Relaxed point defects in CdSrCaF6 (P4/nmm)

Each is one defect in a periodic cell, named by the atoms that it adds and removes. Nearby atoms may have rearranged, and its site needn't be the most stable one. Unless it was free, the lattice is the bulk crystal's, which may come from another functional.

One F vacancy (Ca10Cd10F59Sr10, charge -1), relaxed in r2SCAN:
89
Lattice="-3.9087 -7.8174 0 -7.8174 3.9087 0 3.9087 0 -16.6892" pbc="T T T"
F -4.921 0.96 -16.662
F -0.942 0.997 -16.662
Cd -6.715 -2.936 -15.489
Cd -3.057 -2.923 -15.487
Cd 0.942 -2.922 -15.378
Cd -2.931 0.979 -15.359
Cd 1.013 0.97 -15.378
F -0.911 -6.844 -14.052
F -1.043 -2.922 -14.052
F -2.937 -4.923 -14.02
F -4.885 -2.929 -13.977
F 0.977 -0.977 -14.018
F -6.834 -0.936 -14.02
F -2.952 -0.937 -14.011
F -4.91 0.995 -14
F -0.951 0.964 -14
F -2.91 2.896 -14.012
Sr -0.977 -4.882 -12.589
Sr -0.992 -0.987 -12.565
Sr -4.871 2.947 -12.566
Sr -4.879 -4.896 -12.548
Sr -4.892 -0.961 -12.547
F -0.977 -6.83 -11.045
F -6.837 -4.88 -11.03
F -2.924 -4.884 -11.036
F -4.885 -2.927 -11.026
F -0.977 -2.934 -11.042
F -6.847 -0.969 -11.034
F -2.934 -0.974 -11.027
F 0.978 -0.973 -11.045
F -4.884 0.992 -11.026
F -0.979 0.97 -11.028
Ca -2.931 -6.839 -9.703
Ca -6.841 -2.927 -9.7
Ca -2.933 -2.931 -9.7
Ca -6.842 0.981 -9.701
Ca -2.932 0.979 -9.695
F -8.794 -2.932 -8.353
F 0.977 -0.975 -8.35
F -6.84 -4.884 -8.347
F -2.93 -4.884 -8.349
F -4.887 -2.929 -8.343
F -0.977 -2.929 -8.346
F -6.84 -0.974 -8.346
F -2.93 -0.976 -8.34
F -4.886 0.977 -8.339
F -0.976 0.978 -8.344
Ca -4.885 -4.886 -6.996
Ca -0.974 -4.887 -6.994
Ca -4.884 -0.977 -6.99
Ca -0.978 -0.978 -6.991
Ca -4.887 2.931 -6.994
F -6.843 -4.886 -5.664
F -2.93 -4.89 -5.664
F -8.796 -2.934 -5.666
F -4.876 -2.935 -5.66
F -6.838 -0.972 -5.658
F -0.988 0.976 -5.661
F -6.843 2.922 -5.66
F -0.972 -2.934 -5.65
F -2.932 -0.979 -5.646
F -4.893 0.975 -5.647
Sr -2.945 -6.848 -4.145
Sr -6.828 -2.926 -4.144
Sr -2.92 -2.947 -4.127
Sr -6.841 0.976 -4.104
Sr -2.945 0.991 -4.126
F -4.903 -6.863 -2.69
F -6.807 -4.864 -2.683
F -2.969 -4.908 -2.684
F -8.796 -2.93 -2.713
F -4.872 -2.907 -2.689
F -6.802 -0.983 -2.674
F -2.931 -0.978 -2.676
F -6.881 2.936 -2.675
F -0.985 -2.998 -2.639
F -4.88 1.042 -2.639
Cd -4.886 -4.886 -1.331
Cd -0.985 -1.011 -1.313
Cd -4.879 -0.941 -1.312
Cd -8.787 -4.764 -1.205
Cd -8.803 -1.096 -1.206
F -4.863 -6.876 -0.025
F -6.769 -4.934 -0.005
F -3.003 -4.834 -0.006
F -4.909 -2.892 -0.024
F -2.931 -0.975 -0.004
F -6.797 -0.903 -0.004
F -6.886 2.86 -0.005

One Sr vacancy (Ca10Cd10F60Sr9, charge -2), loosely relaxed in r2SCAN:
89
Lattice="-3.9087 -7.8174 0 -7.8174 3.9087 0 3.9087 0 -16.6892" pbc="T T T"
F -2.922 -4.883 -16.58
F -4.883 -2.937 -16.584
F -0.98 -2.925 -16.58
F -2.935 -0.98 -16.578
Cd -6.844 -2.936 -15.4
Cd 0.978 -2.934 -15.401
Cd -2.931 0.978 -15.4
Cd 0.979 0.971 -15.401
Cd -2.932 -2.931 -15.336
F -0.97 -6.844 -14.044
F -2.93 -4.898 -13.975
F -4.896 -2.935 -13.979
F -0.97 -2.926 -13.968
F -6.843 -0.977 -14.043
F -2.93 -0.965 -13.967
F 0.973 -0.973 -14.032
F -4.897 0.975 -14.04
F -0.975 0.972 -14.033
F -2.932 2.916 -14.042
Sr -4.886 2.929 -12.556
Sr -4.887 -4.892 -12.537
Sr -0.973 -4.89 -12.538
Sr -4.891 -0.977 -12.538
Sr -0.974 -0.972 -12.527
F -0.982 -6.849 -11.093
F -6.846 -4.9 -11.09
F -4.88 -2.934 -11.076
F -6.841 -0.97 -11.081
F -4.888 0.982 -11.053
F -2.928 -4.889 -11.04
F -0.976 -2.928 -11.037
F -2.932 -0.974 -11.036
F 0.983 -0.978 -11.049
F -0.976 0.976 -11.039
Ca -2.93 -6.841 -9.661
Ca -6.84 -2.936 -9.706
Ca -2.932 -2.936 -9.661
Ca -6.84 0.975 -9.661
Ca -2.934 0.973 -9.66
F -6.838 -4.883 -8.435
F -2.932 -4.889 -8.353
F -8.787 -2.939 -8.437
F -4.895 -2.933 -8.428
F -6.845 -0.989 -8.432
F 0.969 -0.977 -8.352
F -4.887 0.972 -8.359
F -0.973 -2.926 -8.346
F -2.925 -0.985 -8.346
F -0.981 0.964 -8.348
Ca -4.895 -4.862 -6.956
Ca -0.969 -4.922 -6.958
Ca -4.919 -0.99 -6.956
Ca -4.856 2.932 -6.959
Ca -0.979 -0.981 -6.933
F -6.822 -4.991 -5.803
F -8.895 -2.958 -5.807
F -4.791 -2.917 -5.801
F -6.863 -0.885 -5.801
F -2.933 -4.891 -5.624
F -1.057 -2.927 -5.633
F -2.923 -0.907 -5.632
F -4.889 0.971 -5.626
F -0.903 0.963 -5.632
F -6.851 2.849 -5.636
Sr -2.803 -6.883 -4.155
Sr -3.062 -2.9 -4.152
Sr -6.879 0.845 -4.153
Sr -2.899 1.098 -4.153
F -4.812 -6.86 -2.679
F -2.934 -4.891 -2.684
F -1.055 -2.921 -2.677
F -2.923 -0.908 -2.673
F -4.889 0.971 -2.684
F -6.854 2.852 -2.677
F -6.817 -4.982 -2.495
F -8.884 -2.961 -2.499
F -4.801 -2.911 -2.496
F -6.869 -0.89 -2.492
Cd -8.764 -4.881 -1.366
Cd -4.896 -4.855 -1.362
Cd -8.791 -1.015 -1.362
Cd -4.921 -0.989 -1.361
Cd -0.979 -0.982 -1.393
F -4.885 -6.848 -0.013
F -2.935 -4.89 -0.01
F -2.931 -0.978 -0.003
F -8.797 0.976 -0.008
F -4.885 0.979 -0.008
F -6.841 2.927 -0.009

One Sr vacancy (Ca10Cd10F60Sr9, charge -1, atomic moments summing to 0.9 μB), relaxed in r2SCAN:
89
Lattice="-3.9087 -7.8174 0 -7.8174 3.9087 0 3.9087 0 -16.6892" pbc="T T T"
F -2.931 -4.885 -16.598
F -4.884 -2.931 -16.599
F -0.98 -2.932 -16.595
F -2.931 -0.979 -16.595
Cd -6.841 -2.937 -15.381
Cd 0.976 -2.933 -15.38
Cd -2.933 0.975 -15.381
Cd 0.979 0.974 -15.382
Cd -2.932 -2.932 -15.325
F -0.968 -6.845 -14.047
F -2.929 -4.9 -13.983
F -4.895 -2.937 -13.985
F -0.97 -2.927 -13.977
F -6.842 -0.979 -14.048
F -2.932 -0.967 -13.977
F 0.975 -0.97 -14.039
F -4.898 0.975 -14.044
F -0.976 0.971 -14.041
F -2.932 2.916 -14.046
Sr -4.887 -4.896 -12.53
Sr -0.973 -4.89 -12.53
Sr -4.892 -0.974 -12.53
Sr -0.974 -0.972 -12.521
Sr -4.887 2.926 -12.546
F -0.979 -6.849 -11.079
F -6.846 -4.897 -11.078
F -4.883 -2.935 -11.066
F -6.841 -0.974 -11.069
F -2.929 -4.89 -11.039
F -0.977 -2.93 -11.036
F -2.934 -0.977 -11.036
F 0.983 -0.977 -11.048
F -4.888 0.981 -11.05
F -0.977 0.976 -11.037
Ca -2.932 -6.843 -9.677
Ca -6.84 -2.936 -9.707
Ca -2.931 -2.935 -9.676
Ca -6.841 0.977 -9.678
Ca -2.934 0.972 -9.676
F -6.84 -4.888 -8.415
F -2.931 -4.89 -8.355
F -8.791 -2.937 -8.415
F -4.891 -2.936 -8.408
F -6.842 -0.984 -8.413
F -4.888 0.973 -8.357
F -0.973 -2.928 -8.345
F -2.927 -0.985 -8.345
F 0.971 -0.977 -8.35
F -0.982 0.965 -8.347
Ca -4.895 -4.875 -6.991
Ca -0.968 -4.905 -6.991
Ca -4.905 -0.992 -6.99
Ca -0.978 -0.981 -6.963
Ca -4.869 2.936 -6.992
F -6.833 -4.958 -5.781
F -8.862 -2.942 -5.783
F -4.823 -2.93 -5.778
F -6.85 -0.916 -5.778
F -2.933 -4.89 -5.644
F -1.032 -2.932 -5.634
F -2.929 -0.931 -5.635
F -4.889 0.972 -5.642
F -0.925 0.97 -5.635
F -6.844 2.877 -5.639
Sr -2.825 -6.867 -4.158
Sr -3.041 -2.914 -4.157
Sr -6.868 0.869 -4.159
Sr -2.909 1.076 -4.161
F -4.835 -6.851 -2.679
F -2.933 -4.89 -2.678
F -1.033 -2.931 -2.677
F -2.933 -0.932 -2.675
F -4.887 0.974 -2.675
F -6.844 2.876 -2.678
F -6.834 -4.964 -2.499
F -8.861 -2.947 -2.5
F -4.824 -2.925 -2.496
F -6.851 -0.905 -2.495
Cd -0.979 -0.981 -1.378
Cd -8.773 -4.876 -1.335
Cd -4.899 -4.868 -1.335
Cd -8.786 -1.003 -1.335
Cd -4.911 -0.992 -1.333
F -4.886 -6.841 -0.019
F -2.935 -4.889 -0.024
F -2.937 -0.978 -0.015
F -8.797 0.97 -0.017
F -4.886 0.977 -0.019
F -6.837 2.926 -0.02

One Ca vacancy (Ca9Cd10F60Sr10, charge -2), loosely relaxed in r2SCAN:
89
Lattice="-3.9087 -7.8174 0 -7.8174 3.9087 0 3.9087 0 -16.6892" pbc="T T T"
Cd -6.839 -2.935 -15.356
Cd -2.936 -2.93 -15.338
Cd 0.974 -2.938 -15.343
Cd -2.929 0.979 -15.343
Cd 0.983 0.974 -15.343
F -0.973 -6.854 -14.087
F -2.93 -4.889 -14.057
F -4.89 -2.926 -14.078
F -6.849 -0.985 -14.087
F 0.976 -0.985 -14.053
F -4.887 0.974 -14.065
F -0.97 0.973 -14.053
F -2.921 2.93 -14.087
F -0.983 -2.932 -14.046
F -2.93 -0.972 -14.046
Sr -4.876 -4.873 -12.492
Sr -0.984 -4.905 -12.492
Sr -4.902 -0.966 -12.492
Sr -0.977 -0.978 -12.505
Sr -4.868 2.917 -12.494
F -1.191 -6.869 -11.205
F -4.664 -2.907 -11.201
F -6.865 -0.762 -11.201
F -2.905 2.711 -11.205
F -1.071 -2.912 -11.054
F 0.956 -1.075 -11.058
F -2.908 -0.882 -11.053
F -0.879 0.955 -11.054
F -2.929 -4.887 -11.018
F -4.885 0.976 -11.017
Ca -2.875 -6.867 -9.691
Ca -2.981 -2.907 -9.688
Ca -6.864 0.923 -9.69
Ca -2.906 1.03 -9.689
F -2.93 -4.888 -8.356
F -4.885 0.976 -8.354
F -1.049 -2.912 -8.339
F 0.958 -1.051 -8.342
F -2.91 -0.905 -8.34
F -0.901 0.956 -8.342
F -6.813 -5.066 -8.205
F -8.974 -2.958 -8.205
F -4.704 -2.907 -8.204
F -6.864 -0.799 -8.206
Ca -4.888 -4.856 -7.062
Ca -0.972 -4.917 -7.063
Ca -4.916 -0.981 -7.062
Ca -4.853 2.933 -7.063
Ca -0.976 -0.978 -7.047
F -6.837 -4.872 -5.57
F -2.932 -4.886 -5.637
F -8.779 -2.932 -5.574
F -4.898 -2.929 -5.572
F -0.972 -2.929 -5.633
F -6.841 -0.992 -5.571
F -2.927 -0.983 -5.633
F -4.886 0.976 -5.633
F -0.982 0.972 -5.635
F -6.842 2.935 -5.637
Sr -2.934 -6.836 -4.191
Sr -2.928 -2.934 -4.188
Sr -6.836 0.98 -4.188
Sr -2.935 0.973 -4.188
Sr -6.838 -2.931 -4.14
F -4.887 -6.841 -2.669
F -2.931 -4.884 -2.668
F -0.974 -2.929 -2.663
F -2.93 -0.978 -2.658
F -4.884 0.978 -2.658
F -6.84 2.935 -2.67
F -6.839 -4.897 -2.638
F -8.805 -2.929 -2.644
F -4.873 -2.929 -2.633
F -6.838 -0.964 -2.634
Cd -8.793 -4.887 -1.325
Cd -4.885 -4.887 -1.325
Cd -8.795 -0.973 -1.325
Cd -4.884 -0.974 -1.317
Cd -0.977 -0.978 -1.335
F -4.885 -6.843 -0.033
F -6.838 -4.887 -0.005
F -2.932 -4.885 -0.031
F -8.791 -2.93 -0.019
F -4.888 -2.93 0.002
F -6.839 -0.973 0.002
F -2.93 -0.979 -0.011
F -8.796 0.979 -0.018
F -4.882 0.977 -0.011
F -6.839 2.926 -0.033

One Ca vacancy (Ca9Cd10F60Sr10, charge -1, atomic moments summing to 0.9 μB), loosely relaxed in r2SCAN:
89
Lattice="-3.9087 -7.8174 0 -7.8174 3.9087 0 3.9087 0 -16.6892" pbc="T T T"
Cd -6.839 -2.935 -15.371
Cd -2.934 -2.934 -15.361
Cd 0.977 -2.937 -15.366
Cd -2.931 0.978 -15.366
Cd 0.981 0.977 -15.365
F -0.974 -6.843 -14.068
F -4.889 -2.936 -14.063
F -6.84 -0.984 -14.069
F -4.887 0.973 -14.051
F -2.931 2.93 -14.069
F -2.931 -4.89 -14.047
F -0.978 -2.932 -14.045
F -2.929 -0.977 -14.046
F 0.974 -0.981 -14.05
F -0.976 0.971 -14.049
Sr -4.888 -4.887 -12.528
Sr -0.972 -4.889 -12.528
Sr -4.886 -0.987 -12.53
Sr -0.977 -0.98 -12.531
Sr -4.886 2.935 -12.532
F -1.171 -6.841 -11.164
F -4.691 -2.936 -11.161
F -6.836 -0.775 -11.165
F -2.934 2.723 -11.17
F 0.963 -1.042 -11.051
F -2.93 -4.887 -11.037
F -1.042 -2.918 -11.047
F -2.917 -0.916 -11.049
F -4.885 0.976 -11.032
F -0.909 0.96 -11.048
Ca -2.908 -6.866 -9.688
Ca -2.952 -2.908 -9.687
Ca -6.864 0.959 -9.686
Ca -2.904 0.994 -9.685
F -2.93 -4.887 -8.348
F -1.023 -2.915 -8.339
F 0.965 -1.021 -8.338
F -2.915 -0.935 -8.337
F -4.885 0.977 -8.35
F -0.927 0.959 -8.339
F -6.83 -5.053 -8.23
F -8.954 -2.937 -8.231
F -4.725 -2.926 -8.232
F -6.848 -0.814 -8.231
Ca -4.891 -4.873 -7.024
Ca -0.969 -4.899 -7.022
Ca -4.901 -0.985 -7.022
Ca -0.975 -0.978 -7.014
Ca -4.868 2.94 -7.021
F -6.839 -4.877 -5.599
F -2.931 -4.886 -5.646
F -8.783 -2.928 -5.603
F -4.894 -2.933 -5.602
F -0.972 -2.929 -5.64
F -6.838 -0.986 -5.599
F -2.929 -0.982 -5.641
F -4.885 0.976 -5.646
F -0.981 0.973 -5.642
F -6.84 2.936 -5.643
Sr -2.929 -6.836 -4.169
Sr -2.93 -2.934 -4.167
Sr -6.834 0.978 -4.167
Sr -2.936 0.976 -4.167
Sr -6.839 -2.93 -4.137
F -4.886 -6.84 -2.67
F -2.93 -4.885 -2.667
F -0.974 -2.929 -2.664
F -2.929 -0.978 -2.662
F -4.884 0.978 -2.661
F -6.84 2.935 -2.669
F -6.838 -4.892 -2.646
F -8.8 -2.929 -2.65
F -4.877 -2.93 -2.644
F -6.838 -0.968 -2.644
Cd -8.794 -4.887 -1.325
Cd -4.884 -4.887 -1.324
Cd -8.795 -0.974 -1.325
Cd -4.883 -0.974 -1.319
Cd -0.976 -0.977 -1.331
F -4.884 -6.842 -0.024
F -6.838 -4.887 -0.005
F -2.931 -4.886 -0.023
F -8.792 -2.931 -0.015
F -4.887 -2.931 -0.002
F -6.84 -0.976 -0.002
F -2.93 -0.978 -0.01
F -8.795 0.978 -0.014
F -4.883 0.978 -0.01
F -6.84 2.928 -0.024

One interstitial F atom (Ca10Cd10F61Sr10, charge +1), loosely relaxed in r2SCAN:
91
Lattice="-3.9087 -7.8174 0 -7.8174 3.9087 0 3.9087 0 -16.6892" pbc="T T T"
F -4.884 -2.929 -16.596
Cd -2.93 0.976 -15.452
Cd -6.856 -2.927 -15.386
Cd -2.912 -2.937 -15.389
Cd 0.969 -2.915 -15.425
Cd 0.988 0.959 -15.422
F -2.935 -4.926 -14.068
F -0.996 -2.946 -14.058
F -2.944 -0.975 -14.074
F -6.834 -0.935 -14.069
F -0.987 0.872 -14.116
F -4.874 1.079 -14.119
F -2.915 2.926 -14.07
F -0.954 -6.826 -14.049
F 0.98 -0.977 -14.044
F -4.886 -2.932 -13.932
Sr -4.886 -5.086 -12.644
Sr -0.977 -4.882 -12.581
Sr -0.979 -1.028 -12.572
Sr -4.882 -0.777 -12.647
Sr -4.88 2.976 -12.571
F -4.89 -2.931 -11.694
F -1.092 -6.809 -11.058
F -6.818 -4.828 -11.057
F -2.969 -4.832 -11.063
F -0.862 -2.963 -11.06
F -6.802 -1.032 -11.064
F -2.953 -1.037 -11.061
F 0.979 -0.977 -11.06
F -1.016 0.919 -11.047
F -4.846 1.032 -11.049
F -4.887 -2.934 -9.962
Ca -3.011 -6.832 -9.692
Ca -7.142 -2.926 -9.665
Ca -2.63 -2.935 -9.669
Ca -6.761 0.967 -9.696
Ca -2.933 0.978 -9.69
F -2.906 -1.019 -8.352
F 0.977 -0.978 -8.357
F -6.869 -4.846 -8.349
F -2.936 -4.836 -8.345
F -0.853 -2.951 -8.308
F -8.918 -2.913 -8.302
F -6.836 -1.026 -8.344
F -4.861 0.977 -8.336
F -1.004 0.975 -8.333
F -4.888 -2.933 -8.126
Ca -0.962 -0.987 -6.968
Ca -4.903 2.941 -6.966
Ca -4.895 -4.976 -6.944
Ca -0.979 -4.887 -6.943
Ca -4.88 -0.89 -6.945
F -4.892 -2.933 -5.709
F -6.833 -4.898 -5.642
F -2.945 -4.903 -5.637
F -8.789 -2.93 -5.623
F -0.988 -2.934 -5.64
F -6.83 -0.964 -5.637
F -2.943 -0.965 -5.646
F -0.971 0.945 -5.624
F -4.891 1.009 -5.63
F -6.842 2.934 -5.642
Sr -2.937 -2.928 -4.151
Sr -2.92 -6.847 -4.117
Sr -6.843 -2.934 -4.142
Sr -6.852 0.986 -4.127
Sr -2.932 0.977 -4.124
F -4.884 -6.837 -2.655
F -6.841 -4.882 -2.66
F -2.929 -4.88 -2.664
F -4.889 -2.932 -2.683
F -0.988 -2.924 -2.673
F -6.852 -0.978 -2.67
F -2.936 -0.981 -2.664
F -4.89 0.975 -2.665
F -6.831 2.933 -2.654
F -8.787 -2.93 -2.608
Cd -8.788 -4.881 -1.318
Cd -4.884 -4.885 -1.333
Cd -8.799 -0.976 -1.325
Cd -4.891 -0.977 -1.347
Cd -0.976 -0.978 -1.341
F -4.888 -6.844 -0.012
F -6.834 -4.876 -0.015
F -2.934 -4.895 -0.018
F -4.881 -2.928 -0.026
F -6.837 -0.989 -0.029
F -2.932 -0.979 -0.024
F -8.797 0.969 -0.041
F -4.879 0.985 -0.038
F -6.84 2.942 -0.021

One interstitial Sr atom (Ca10Cd10F60Sr11, charge +2), loosely relaxed in r2SCAN:
91
Lattice="-3.9087 -7.8174 0 -7.8174 3.9087 0 3.9087 0 -16.6892" pbc="T T T"
F -2.88 -0.966 -16.678
Cd -2.753 -3.151 -15.377
Cd -7.06 -3.089 -15.37
Cd 0.825 -2.706 -15.368
Sr -4.87 -0.98 -15.374
Cd 0.977 0.98 -15.363
Cd -2.712 1.152 -15.386
F -1.009 -6.845 -14.008
F -2.928 -4.914 -14.01
F -4.914 -2.93 -14.014
F -0.965 -2.935 -14.006
F -6.835 -0.968 -14.023
F -2.943 -1.016 -13.988
F 0.973 -0.94 -14.008
F -4.88 0.963 -14.003
F -0.957 0.98 -14.015
F -2.939 2.929 -14.01
Sr -4.88 -4.888 -12.446
Sr -0.978 -4.895 -12.441
Sr -0.976 -0.969 -12.442
Sr -4.895 2.93 -12.441
Sr -4.885 -0.982 -12.229
F -0.975 -6.846 -11.019
F -6.841 -4.885 -11.028
F -2.926 -4.885 -11.023
F -4.882 -2.96 -10.978
F -0.977 -2.932 -11.024
F -6.865 -0.983 -10.977
F -2.906 -0.975 -10.976
F 0.972 -0.979 -11.019
F -4.892 0.999 -10.978
F -0.977 0.985 -11.021
Ca -2.929 -6.841 -9.646
Ca -2.913 -2.952 -9.617
Ca -6.857 -2.948 -9.615
Ca -6.861 0.993 -9.616
Ca -2.915 0.994 -9.62
F -6.838 -4.887 -8.328
F -2.923 -4.894 -8.329
F -8.799 -2.938 -8.326
F -4.884 -2.934 -8.329
F -0.979 -2.935 -8.319
F -6.844 -0.979 -8.321
F -2.932 -0.977 -8.329
F 0.97 -0.972 -8.334
F -4.889 0.979 -8.329
F -0.971 0.98 -8.334
Ca -4.878 -4.889 -7.005
Ca -0.975 -4.893 -6.99
Ca -4.889 -0.973 -7.009
Ca -0.986 -0.977 -7.005
Ca -4.887 2.929 -7.005
F -6.835 -4.895 -5.66
F -4.888 -2.933 -5.667
F -2.94 -0.97 -5.657
F -4.884 0.981 -5.655
F -0.989 0.97 -5.661
F -6.845 2.925 -5.67
F -2.934 -4.89 -5.645
F -8.794 -2.939 -5.645
F -0.982 -2.932 -5.642
F -6.84 -0.978 -5.638
Sr -2.956 -6.866 -4.232
Sr -6.821 -2.951 -4.225
Sr -2.955 -2.91 -4.227
Sr -6.827 0.994 -4.221
Sr -2.935 0.976 -4.203
F -4.886 -6.839 -2.68
F -6.842 -4.883 -2.68
F -2.966 -4.89 -2.724
F -8.8 -2.961 -2.718
F -4.888 -2.927 -2.663
F -0.986 -2.91 -2.698
F -6.826 -0.977 -2.693
F -2.929 -0.978 -2.676
F -4.891 0.974 -2.678
F -6.843 2.929 -2.666
Cd -8.812 -0.987 -1.685
Cd -8.776 -4.895 -1.421
Cd -4.897 -4.903 -1.422
Cd -4.871 -0.962 -1.416
Cd -0.99 -0.961 -1.418
F -4.924 -6.848 -0.033
F -6.821 -4.928 -0.034
F -2.923 -4.911 -0.035
F -8.754 -2.946 -0.024
F -4.863 -2.946 -0.039
F -2.938 -0.935 -0.032
F -8.783 1.006 0
F -4.839 0.997 -0.038
F -6.83 2.95 -0.044

One interstitial Sr atom (Ca10Cd10F60Sr11, charge +1, atomic moments summing to 0.5 μB), loosely relaxed in r2SCAN:
91
Lattice="-3.9087 -7.8174 0 -7.8174 3.9087 0 3.9087 0 -16.6892" pbc="T T T"
F -2.879 -0.934 -16.668
F -4.899 1.013 -16.668
Cd -2.743 -3.164 -15.394
Cd -7.07 -3.094 -15.377
Cd 0.825 -2.687 -15.382
Sr -4.87 -0.977 -15.352
Cd 0.98 0.982 -15.37
Cd -2.694 1.158 -15.407
F -1.017 -6.851 -13.979
F -2.922 -4.916 -13.986
F -4.894 -2.916 -13.952
F -0.964 -2.931 -13.982
F -6.821 -1.002 -13.96
F 0.967 -0.928 -13.98
F -0.946 0.987 -13.992
F -2.942 2.921 -13.984
F -2.962 -0.985 -13.924
F -4.923 0.948 -13.934
Sr -4.876 -4.888 -12.464
Sr -0.976 -4.897 -12.46
Sr -0.979 -0.963 -12.46
Sr -4.9 2.928 -12.456
Sr -4.889 -0.982 -12.221
F -0.975 -6.848 -11.004
F -6.841 -4.887 -11.012
F -2.924 -4.886 -11.007
F -4.884 -2.967 -10.954
F -0.978 -2.93 -11.01
F -6.873 -0.982 -10.951
F 0.968 -0.98 -11.003
F -0.977 0.986 -11.006
F -2.903 -0.974 -10.95
F -4.893 1.004 -10.95
Ca -2.93 -6.842 -9.656
Ca -2.914 -2.953 -9.622
Ca -6.859 -2.95 -9.62
Ca -6.863 0.993 -9.619
Ca -2.915 0.994 -9.624
F -6.84 -4.887 -8.329
F -2.924 -4.896 -8.331
F -8.801 -2.94 -8.329
F -4.885 -2.936 -8.326
F -0.981 -2.936 -8.321
F -6.846 -0.981 -8.318
F -2.932 -0.978 -8.325
F 0.969 -0.973 -8.335
F -4.89 0.979 -8.324
F -0.971 0.98 -8.335
Ca -4.88 -4.89 -7.005
Ca -0.976 -4.895 -6.991
Ca -4.89 -0.974 -7.008
Ca -0.987 -0.977 -7.005
Ca -4.888 2.927 -7.004
F -6.837 -4.895 -5.676
F -2.934 -4.891 -5.664
F -8.796 -2.94 -5.663
F -4.889 -2.934 -5.682
F -0.984 -2.934 -5.661
F -6.842 -0.979 -5.654
F -2.94 -0.971 -5.672
F -4.887 0.98 -5.668
F -0.989 0.97 -5.677
F -6.847 2.923 -5.686
Sr -2.957 -6.868 -4.224
Sr -6.821 -2.952 -4.217
Sr -2.955 -2.912 -4.219
Sr -6.83 0.992 -4.212
Sr -2.935 0.976 -4.195
F -2.964 -4.891 -2.752
F -4.886 -6.841 -2.713
F -6.839 -4.884 -2.714
F -8.802 -2.961 -2.745
F -4.888 -2.927 -2.705
F -0.986 -2.913 -2.724
F -6.828 -0.98 -2.722
F -2.929 -0.979 -2.711
F -4.892 0.974 -2.713
F -6.844 2.929 -2.707
Cd -8.812 -0.988 -1.655
Cd -8.77 -4.888 -1.414
Cd -4.886 -4.906 -1.413
Cd -4.878 -0.96 -1.408
Cd -0.991 -0.967 -1.407
F -6.806 -4.943 -0.057
F -4.859 -2.944 -0.068
F -2.946 -0.914 -0.054
F -4.817 1.009 -0.058
F -6.821 2.957 -0.075
F -4.934 -6.856 -0.047
F -2.913 -4.939 -0.034
F -8.71 -2.941 -0.013

One interstitial Ca atom (Ca11Cd10F60Sr10, charge +2), loosely relaxed in r2SCAN:
91
Lattice="-3.9087 -7.8174 0 -7.8174 3.9087 0 3.9087 0 -16.6892" pbc="T T T"
F 1.057 -4.882 -16.654
F -4.878 -2.869 -16.65
F -2.976 -0.987 -16.637
F -4.864 0.915 -16.641
Cd -7.021 -3.068 -15.38
Cd -2.784 -3.117 -15.383
Cd 0.85 -2.747 -15.379
Cd 0.979 0.978 -15.372
Cd -2.745 1.118 -15.388
Ca -4.875 -0.981 -15.338
F -0.995 -6.838 -14.026
F -2.933 -4.905 -14.027
F -4.918 -2.865 -14.038
F -0.969 -2.934 -14.025
F -6.769 -0.955 -14.044
F -3.001 -1.015 -14.027
F 0.982 -0.956 -14.027
F -4.861 0.904 -14.034
F -0.961 0.973 -14.029
F -2.933 2.928 -14.026
Sr -4.878 -4.881 -12.473
Sr -0.971 -4.894 -12.47
Sr -0.981 -0.97 -12.471
Sr -4.893 2.926 -12.471
Sr -4.886 -0.981 -12.244
F -0.975 -6.851 -11.04
F -6.84 -4.886 -11.044
F -2.92 -4.884 -11.042
F -4.881 -2.963 -10.985
F -0.977 -2.931 -11.04
F -6.87 -0.983 -10.984
F -2.901 -0.973 -10.986
F 0.968 -0.98 -11.042
F -4.892 1.006 -10.986
F -0.977 0.989 -11.043
Ca -2.93 -6.841 -9.662
Ca -6.858 -2.95 -9.623
Ca -2.912 -2.953 -9.625
Ca -6.863 0.994 -9.623
Ca -2.913 0.996 -9.627
F -6.839 -4.887 -8.334
F -2.925 -4.895 -8.336
F -8.801 -2.938 -8.335
F -4.884 -2.935 -8.332
F -0.979 -2.935 -8.324
F -6.844 -0.98 -8.325
F -2.931 -0.976 -8.334
F 0.971 -0.971 -8.342
F -4.889 0.979 -8.333
F -0.97 0.981 -8.343
Ca -4.879 -4.889 -7.006
Ca -0.976 -4.894 -6.994
Ca -4.888 -0.975 -7.009
Ca -0.983 -0.975 -7.006
Ca -4.888 2.929 -7.006
F -6.838 -4.892 -5.659
F -4.887 -2.934 -5.659
F -2.937 -0.974 -5.655
F -4.888 0.979 -5.653
F -0.983 0.972 -5.658
F -6.845 2.927 -5.663
F -2.932 -4.889 -5.641
F -8.796 -2.937 -5.641
F -0.981 -2.933 -5.64
F -6.842 -0.98 -5.634
Sr -2.95 -6.858 -4.217
Sr -6.827 -2.949 -4.214
Sr -2.948 -2.915 -4.215
Sr -6.831 0.99 -4.211
Sr -2.935 0.978 -4.203
F -4.887 -6.834 -2.677
F -6.846 -4.884 -2.676
F -2.962 -4.887 -2.679
F -8.799 -2.958 -2.676
F -4.888 -2.928 -2.663
F -0.982 -2.906 -2.668
F -6.821 -0.978 -2.667
F -2.927 -0.976 -2.674
F -4.89 0.972 -2.675
F -6.842 2.931 -2.665
Cd -8.802 -0.98 -1.614
Cd -8.784 -4.901 -1.409
Cd -4.904 -4.894 -1.412
Cd -4.869 -0.968 -1.408
Cd -0.984 -0.956 -1.41
F -4.908 -6.812 -0.036
F -6.859 -4.914 -0.035
F -4.873 -2.939 -0.045
F -2.901 -0.951 -0.034
F -4.854 0.956 -0.038
F -6.835 2.938 -0.047
